Relaxed crystal structures

Zn3Ni4Sb2O12 (C2/c), relaxed in r2SCAN+U:
{"group": "C2/c", "cell": {"a": 8.542, "b": 8.547, "c": 13.334, "beta": 107.25}, "sites": [["Zn", "4e", 0, 0.8615, 0.25], ["Zn", "8f", 0.1568, 0.3587, 0.5759], ["Ni", "4a", 0, 0, 0], ["Ni", "4c", 0.25, 0.25, 0], ["Ni", "8f", 0.08, 0.2428, 0.1631], ["Sb", "8f", 0.1734, 0.4946, 0.3368], ["O", "8f", 0.0175, 0.2342, 0.0072], ["O", "8f", 0.0737, 0.4929, 0.1752], ["O", "8f", 0.0981, 0.0011, 0.1672], ["O", "8f", 0.1575, 0.2643, 0.328], ["O", "8f", 0.1762, 0.2743, 0.8362], ["O", "8f", 0.2471, 0.4975, 0.9909]]}

KNi3(PO4)(P2O7) (P21/c), relaxed in r2SCAN+U:
{"group": "P2_1/c", "cell": {"a": 9.865, "b": 9.395, "c": 10.065, "beta": 119.95}, "sites": [["K", "4e", 0.0836, 0.2365, 0.0824], ["Ni", "4e", 0.2376, 0.6287, 0.8765], ["Ni", "4e", 0.4051, 0.1311, 0.8975], ["Ni", "4e", 0.4148, 0.6311, 0.2361], ["P", "4e", 0.0979, 0.5597, 0.2474], ["P", "4e", 0.2699, 0.5741, 0.5774], ["P", "4e", 0.3969, 0.1623, 0.5687], ["O", "4e", 0.0438, 0.5242, 0.8613], ["O", "4e", 0.0857, 0.7194, 0.2335], ["O", "4e", 0.1262, 0.52, 0.4188], ["O", "4e", 0.2407, 0.5212, 0.7009], ["O", "4e", 0.2483, 0.5085, 0.25], ["O", "4e", 0.2664, 0.2286, 0.4234], ["O", "4e", 0.2706, 0.7364, 0.5635], ["O", "4e", 0.3914, 0.5003, 0.0654], ["O", "4e", 0.4025, 0.2247, 0.715], ["O", "4e", 0.4177, 0.5036, 0.5845], ["O", "4e", 0.4475, 0.7295, 0.916]]}

Ca2NiTeO6 (P21/c), relaxed in r2SCAN+U:
{"group": "P2_1/c", "cell": {"a": 5.419, "b": 5.567, "c": 9.386, "beta": 124.83}, "sites": [["Ca", "4e", 0.2349, 0.0532, 0.7483], ["Ni", "2a", 0, 0, 0], ["Te", "2d", 0.5, 0, 0.5], ["O", "4e", 0.1667, 0.1936, 0.4546], ["O", "4e", 0.2595, 0.7154, 0.4491], ["O", "4e", 0.353, 0.0306, 0.2595]]}
